Relaxed structures: Pb(111) on YVO4(110) (zircon structure)

The metal film is strained to fit the substrate, and the learned potential PET-MAD placed it. DFT then relaxed the substrate's upper half and the film's two nearest planes, with the rest of the film rigid.

The strained film alone (44 Pb atoms), relaxed in r2SCAN+rVV10:
44
Lattice="-8.5233 5.3203 0 -6.6421 -10.6407 0 0 0 31.6816" pbc="T T F"
Pb -6.586 -10.045 17.728
Pb -7.62 -6.698 17.736
Pb -11.452 -5.715 17.745
Pb -5.196 -4.188 17.747
Pb -8.716 -3.322 17.743
Pb -12.577 -2.308 17.745
Pb -2.453 -1.906 17.73
Pb -6.299 -0.807 17.741
Pb -9.799 0.046 17.741
Pb -3.529 1.497 17.742
Pb -7.418 2.583 17.732
Pb -9.4 -5.338 20.323
Pb -13.071 -4.381 20.342
Pb -3.091 -3.897 20.331
Pb -10.49 -1.955 20.325
Pb -4.197 -0.519 20.316
Pb -5.326 2.852 20.305
Pb -8.24 -8.713 20.362
Pb -5.656 -6.313 20.35
Pb -6.794 -2.92 20.361
Pb -7.889 0.47 20.378
Pb -9.026 3.865 20.363
Pb -6.256 -8.46 23.153
Pb -9.959 -7.493 23.153
Pb -7.373 -5.075 23.153
Pb -11.076 -4.107 23.153
Pb -4.787 -2.656 23.153
Pb -8.49 -1.689 23.153
Pb -12.193 -0.722 23.153
Pb -2.2 -0.238 23.153
Pb -5.904 0.729 23.153
Pb -9.607 1.697 23.153
Pb -7.021 4.115 23.153
Pb -6.746 -10.395 26.013
Pb -7.863 -7.009 26.013
Pb -11.566 -6.042 26.013
Pb -5.277 -4.591 26.013
Pb -8.98 -3.624 26.013
Pb -12.683 -2.656 26.013
Pb -2.69 -2.173 26.013
Pb -6.394 -1.205 26.013
Pb -10.097 -0.238 26.013
Pb -3.807 1.213 26.013
Pb -7.51 2.18 26.013

The substrate's slab alone (64 O, 16 V and 16 Y atoms), relaxed in r2SCAN+rVV10:
96
Lattice="-8.5233 5.3203 0 -6.6421 -10.6407 0 0 0 31.6816" pbc="T T F"
O -12.225 -6.769 5.501
O -6.303 -6.769 5.501
O -12.186 -3.868 5.5
O -6.264 -3.868 5.5
O -8.904 -1.449 5.501
O -2.982 -1.449 5.501
O -8.865 1.452 5.5
O -2.943 1.452 5.5
V -12.207 -5.318 6.372
V -6.285 -5.318 6.372
V -8.886 0.002 6.372
V -2.964 0.002 6.372
Y -7.944 -7.98 6.578
Y -10.546 -2.659 6.578
Y -4.623 -2.659 6.578
Y -7.224 2.661 6.578
O -13.634 -5.681 7.323
O -7.711 -5.681 7.323
O -10.783 -4.957 7.326
O -4.86 -4.957 7.326
O -10.313 -0.36 7.323
O -4.39 -0.36 7.323
O -7.462 0.364 7.326
O -1.539 0.364 7.326
O -6.369 -8.401 8.087
O -9.521 -7.559 8.085
O -8.97 -3.08 8.087
O -3.048 -3.08 8.087
O -12.122 -2.239 8.085
O -6.2 -2.239 8.085
O -5.649 2.24 8.087
O -8.801 3.082 8.085
Y -9.245 -5.32 8.95
Y -3.323 -5.32 8.95
Y -5.924 0 8.95
Y -0.002 0 8.95
V -4.983 -7.981 9
V -7.584 -2.66 9
V -1.662 -2.66 9
V -4.263 2.66 9
O -11.113 -6.565 9.915
O -5.191 -6.565 9.915
O -13.296 -4.076 9.915
O -7.373 -4.075 9.915
O -7.792 -1.245 9.915
O -1.87 -1.245 9.915
O -9.975 1.245 9.915
O -4.052 1.245 9.915
O -7.733 -9.396 10.573
O -8.152 -6.565 10.573
O -10.334 -4.075 10.573
O -4.412 -4.075 10.573
O -10.753 -1.245 10.573
O -4.831 -1.245 10.573
O -7.013 1.245 10.573
O -7.432 4.075 10.573
V -7.944 -7.981 11.488
Y -12.207 -5.32 11.537
Y -6.285 -5.32 11.537
V -10.545 -2.66 11.488
V -4.623 -2.66 11.488
Y -8.886 0 11.537
Y -2.964 0 11.537
V -7.224 2.66 11.488
O -9.33 -8.401 12.401
O -6.56 -7.559 12.403
O -11.931 -3.08 12.401
O -6.009 -3.08 12.401
O -9.161 -2.238 12.403
O -3.239 -2.238 12.403
O -8.61 2.24 12.401
O -5.84 3.082 12.403
O -10.674 -5.68 13.165
O -4.752 -5.68 13.165
O -13.747 -4.957 13.157
O -7.825 -4.957 13.157
O -7.353 -0.36 13.165
O -1.431 -0.36 13.165
O -10.426 0.363 13.157
O -4.504 0.363 13.157
Y -4.984 -7.98 13.909
Y -7.585 -2.66 13.909
Y -1.662 -2.66 13.909
Y -4.263 2.661 13.909
V -9.246 -5.319 14.114
V -3.324 -5.319 14.114
V -5.925 0.001 14.114
V -0.003 0.001 14.114
O -6.621 -9.191 14.987
O -9.263 -6.769 14.984
O -9.222 -3.87 14.987
O -3.3 -3.87 14.987
O -11.864 -1.449 14.984
O -5.942 -1.449 14.984
O -5.901 1.45 14.987
O -8.543 3.871 14.984

The strained film alone (44 Pb atoms), relaxed in r2SCAN+rVV10:
44
Lattice="-8.5233 5.3203 0 -6.6421 -10.6407 0 0 0 31.6816" pbc="T T F"
Pb -6.609 -9.894 17.503
Pb -7.726 -6.508 17.503
Pb -11.429 -5.541 17.503
Pb -5.14 -4.09 17.503
Pb -8.843 -3.123 17.503
Pb -12.546 -2.155 17.503
Pb -2.553 -1.672 17.503
Pb -6.257 -0.704 17.503
Pb -9.96 0.263 17.503
Pb -3.67 1.714 17.503
Pb -7.373 2.681 17.503
Pb -8.258 -8.558 20.104
Pb -5.672 -6.14 20.104
Pb -9.375 -5.172 20.104
Pb -13.079 -4.205 20.104
Pb -3.086 -3.721 20.104
Pb -6.789 -2.754 20.104
Pb -10.492 -1.787 20.104
Pb -4.203 -0.336 20.104
Pb -7.906 0.632 20.104
Pb -5.32 3.05 20.104
Pb -9.023 4.017 20.104
Pb -6.208 -8.264 22.946
Pb -9.911 -7.297 22.946
Pb -7.324 -4.878 22.946
Pb -11.028 -3.911 22.946
Pb -4.738 -2.46 22.946
Pb -8.441 -1.493 22.946
Pb -12.145 -0.525 22.946
Pb -2.152 -0.042 22.946
Pb -5.855 0.926 22.946
Pb -9.558 1.893 22.946
Pb -6.972 4.311 22.946
Pb -6.697 -10.199 25.806
Pb -7.814 -6.813 25.806
Pb -11.518 -5.846 25.806
Pb -5.228 -4.395 25.806
Pb -8.931 -3.427 25.806
Pb -12.634 -2.46 25.806
Pb -2.642 -1.976 25.806
Pb -6.345 -1.009 25.806
Pb -10.048 -0.042 25.806
Pb -3.759 1.409 25.806
Pb -7.462 2.377 25.806
